Relaxed crystal structures

BiScO4 (Cmmm), relaxed in r2SCAN:
{"group": "Cmmm", "cell": {"a": 6.992, "b": 6.735, "c": 3.282}, "sites": [["Bi", "2a", 0, 0, 0], ["Sc", "2c", 0.5, 0, 0.5], ["O", "4h", 0.1952, 0, 0.5], ["O", "4i", 0, 0.3059, 0]]}

Pr2O2Te (I4/mmm), relaxed in r2SCAN:
{"group": "I4/mmm", "cell": {"a": 4.097, "c": 13.063}, "sites": [["Pr", "4e", 0, 0, 0.3406], ["O", "4d", 0, 0.5, 0.25], ["Te", "2a", 0, 0, 0]]}
